Relaxed crystal structures

Li4Ba2SrBi4 (Immm), relaxed in r2SCAN+rVV10:
{"group": "Immm", "cell": {"a": 5.081, "b": 7.576, "c": 16.501}, "sites": [["Li", "8l", 0, 0.1922, 0.1738], ["Ba", "4i", 0, 0, 0.3684], ["Sr", "2b", 0, 0.5, 0.5], ["Bi", "4g", 0, 0.2998, 0], ["Bi", "4j", 0.5, 0, 0.2101]]}

LiBaPt (P4/nmm), relaxed in r2SCAN+rVV10:
{"group": "P4/nmm", "origin": 2, "cell": {"a": 4.377, "c": 7.537}, "sites": [["Li", "2a", 0.75, 0.25, 0], ["Pt", "2c", 0.25, 0.25, 0.2155], ["Ba", "2c", 0.25, 0.25, 0.6711]]}

CsLi2BaPt2 (P4/nmm), relaxed in r2SCAN+rVV10:
{"group": "P4/nmm", "origin": 2, "cell": {"a": 4.48, "c": 14.981}, "sites": [["Li", "4f", 0.75, 0.25, 0.2416], ["Ba", "2c", 0.25, 0.25, 0.0847], ["Pt", "2c", 0.25, 0.25, 0.8665], ["Pt", "2c", 0.25, 0.25, 0.3221], ["Cs", "2c", 0.25, 0.25, 0.582]]}

CsLi2Ba2Pt2 (I4/mmm), relaxed in r2SCAN+rVV10:
{"group": "I4/mmm", "cell": {"a": 4.281, "c": 24.525}, "sites": [["Cs", "2a", 0, 0, 0], ["Li", "4d", 0, 0.5, 0.25], ["Pt", "4e", 0, 0, 0.1837], ["Ba", "4e", 0, 0, 0.3558]]}

CsLi3Ba4As3 (P-6m2), relaxed in r2SCAN+rVV10:
{"group": "P-6m2", "cell": {"a": 4.608, "c": 21.518}, "sites": [["Cs", "1c", "1/3", "2/3", 0], ["Ba", "2g", 0, 0, 0.1936], ["Ba", "2g", 0, 0, 0.3979], ["As", "2h", "1/3", "2/3", 0.2942], ["Li", "2i", "2/3", "1/3", 0.2937], ["Li", "1d", "1/3", "2/3", 0.5], ["As", "1f", "2/3", "1/3", 0.5]]}

CsLi2Ba4As3 (P-3m1), relaxed in r2SCAN+rVV10:
{"group": "P-3m1", "cell": {"a": 4.709, "c": 21.374}, "sites": [["Cs", "1a", 0, 0, 0], ["Ba", "2d", "1/3", "2/3", 0.2147], ["Ba", "2d", "1/3", "2/3", 0.4203], ["As", "2d", "1/3", "2/3", 0.7011], ["Li", "2c", 0, 0, 0.3207], ["As", "1b", 0, 0, 0.5]]}

CsLi3Ba4Sb3 (P-6m2), relaxed in r2SCAN+rVV10:
{"group": "P-6m2", "cell": {"a": 4.879, "c": 21.905}, "sites": [["Cs", "1c", "1/3", "2/3", 0], ["Ba", "2g", 0, 0, 0.1877], ["Ba", "2g", 0, 0, 0.3958], ["Sb", "2h", "1/3", "2/3", 0.2899], ["Li", "2i", "2/3", "1/3", 0.2887], ["Li", "1d", "1/3", "2/3", 0.5], ["Sb", "1f", "2/3", "1/3", 0.5]]}

CsLi3Ba4As3 (P3m1), relaxed in r2SCAN+rVV10:
{"group": "P3m1", "cell": {"a": 4.621, "c": 43.217}, "sites": [["Ba", "1a", 0, 0, 0], ["Ba", "1a", 0, 0, 0.1015], ["Ba", "1a", 0, 0, 0.203], ["Ba", "1a", 0, 0, 0.3046], ["Ba", "1a", 0, 0, 0.4061], ["Ba", "1a", 0, 0, 0.5076], ["Ba", "1a", 0, 0, 0.6094], ["As", "1b", "1/3", "2/3", 0.0503], ["Li", "1c", "2/3", "1/3", 0.0494], ["As", "1c", "2/3", "1/3", 0.1523], ["Li", "1b", "1/3", "2/3", 0.1523], ["As", "1b", "1/3", "2/3", 0.2538], ["Li", "1c", "2/3", "1/3", 0.2538], ["As", "1c", "2/3", "1/3", 0.3554], ["Li", "1b", "1/3", "2/3", 0.3553], ["As", "1b", "1/3", "2/3", 0.4569], ["Li", "1c", "2/3", "1/3", 0.4568], ["As", "1c", "2/3", "1/3", 0.5588], ["Li", "1b", "1/3", "2/3", 0.5587], ["Ba", "1c", "2/3", "1/3", 0.6961], ["Cs", "1a", 0, 0, 0.7908], ["Cs", "1b", "1/3", "2/3", 0.9009]]}

CsLi3Ba4As3 (P-6m2), relaxed in r2SCAN+rVV10:
{"group": "P-6m2", "cell": {"a": 4.62, "c": 64.399}, "sites": [["Cs", "1c", "1/3", "2/3", 0], ["Cs", "2g", 0, 0, 0.0725], ["Ba", "2h", "1/3", "2/3", 0.1352], ["Ba", "2g", 0, 0, 0.1931], ["Ba", "2g", 0, 0, 0.2615], ["Ba", "2g", 0, 0, 0.3296], ["Ba", "2g", 0, 0, 0.3978], ["Ba", "2g", 0, 0, 0.4659], ["As", "2h", "1/3", "2/3", 0.2272], ["Li", "2i", "2/3", "1/3", 0.2271], ["As", "2i", "2/3", "1/3", 0.2955], ["Li", "2h", "1/3", "2/3", 0.2956], ["As", "2h", "1/3", "2/3", 0.3637], ["Li", "2i", "2/3", "1/3", 0.3637], ["As", "2i", "2/3", "1/3", 0.4318], ["Li", "2h", "1/3", "2/3", 0.4319], ["As", "1d", "1/3", "2/3", 0.5], ["Li", "1f", "2/3", "1/3", 0.5]]}

CsLi3Ba3Pt3 (P4/nmm), relaxed in r2SCAN+rVV10:
{"group": "P4/nmm", "origin": 2, "cell": {"a": 4.345, "c": 32.278}, "sites": [["Li", "2a", 0.75, 0.25, 0], ["Li", "4f", 0.75, 0.25, 0.2364], ["Pt", "2c", 0.25, 0.25, 0.0511], ["Pt", "2c", 0.25, 0.25, 0.8152], ["Pt", "2c", 0.25, 0.25, 0.2853], ["Ba", "2c", 0.25, 0.25, 0.9222], ["Ba", "2c", 0.25, 0.25, 0.1588], ["Ba", "2c", 0.25, 0.25, 0.6844], ["Cs", "2c", 0.25, 0.25, 0.4275]]}

CsLi3Ba3Pt3 (P4/nmm), relaxed in r2SCAN+rVV10:
{"group": "P4/nmm", "origin": 2, "cell": {"a": 4.376, "c": 63.838}, "sites": [["Li", "4f", 0.75, 0.25, 0.0592], ["Li", "4f", 0.75, 0.25, 0.1775], ["Li", "4f", 0.75, 0.25, 0.2957], ["Ba", "2c", 0.25, 0.25, 0.0203], ["Ba", "2c", 0.25, 0.25, 0.1386], ["Ba", "2c", 0.25, 0.25, 0.257], ["Ba", "2c", 0.25, 0.25, 0.9019], ["Ba", "2c", 0.25, 0.25, 0.7836], ["Ba", "2c", 0.25, 0.25, 0.6648], ["Pt", "2c", 0.25, 0.25, 0.0848], ["Pt", "2c", 0.25, 0.25, 0.203], ["Pt", "2c", 0.25, 0.25, 0.3203], ["Pt", "2c", 0.25, 0.25, 0.9664], ["Pt", "2c", 0.25, 0.25, 0.8481], ["Pt", "2c", 0.25, 0.25, 0.73], ["Cs", "2c", 0.25, 0.25, 0.3913], ["Cs", "2c", 0.25, 0.25, 0.536]]}

CsLi3Ba3Pt3 (Cmcm), relaxed in r2SCAN+rVV10:
{"group": "Cmcm", "cell": {"a": 6.137, "b": 141.792, "c": 6.137}, "sites": [["Li", "16h", 0.2498, 0.027, 0.0003], ["Li", "16h", 0.2513, 0.0809, -0.0014], ["Li", "16h", 0.2436, 0.1348, 0.0064], ["Ba", "4c", 0, 0.0092, 0.25], ["Ba", "4c", 0, 0.0633, 0.25], ["Ba", "4c", 0, 0.1167, 0.25], ["Ba", "4c", 0, 0.4908, 0.25], ["Ba", "4c", 0, 0.4369, 0.25], ["Ba", "4c", 0, 0.3823, 0.25], ["Ba", "4c", 0, 0.9553, 0.25], ["Ba", "4c", 0, 0.9013, 0.25], ["Ba", "4c", 0, 0.847, 0.25], ["Ba", "4c", 0, 0.5448, 0.25], ["Ba", "4c", 0, 0.5987, 0.25], ["Ba", "4c", 0, 0.653, 0.25], ["Pt", "4c", 0, 0.0387, 0.25], ["Pt", "4c", 0, 0.0924, 0.25], ["Pt", "4c", 0, 0.1468, 0.25], ["Pt", "4c", 0, 0.4614, 0.25], ["Pt", "4c", 0, 0.4073, 0.25], ["Pt", "4c", 0, 0.3555, 0.25], ["Pt", "4c", 0, 0.9847, 0.25], ["Pt", "4c", 0, 0.9307, 0.25], ["Pt", "4c", 0, 0.8769, 0.25], ["Pt", "4c", 0, 0.5153, 0.25], ["Pt", "4c", 0, 0.5693, 0.25], ["Pt", "4c", 0, 0.6231, 0.25], ["Cs", "4c", 0, 0.1767, 0.25], ["Cs", "4c", 0, 0.2176, 0.25], ["Cs", "4c", 0, 0.2609, 0.25], ["Cs", "4c", 0, 0.305, 0.25]]}
